Relaxed crystal structures

Mg6Fe23 (Fm-3m), relaxed in r2SCAN:
{"group": "Fm-3m", "cell": {"a": 11.672}, "sites": [["Mg", "24e", 0.2925, 0, 0], ["Fe", "4a", 0, 0, 0], ["Fe", "24d", 0, 0.25, 0.25], ["Fe", "32f", 0.1191, 0.1191, 0.1191], ["Fe", "32f", 0.3278, 0.3278, 0.3278]]}
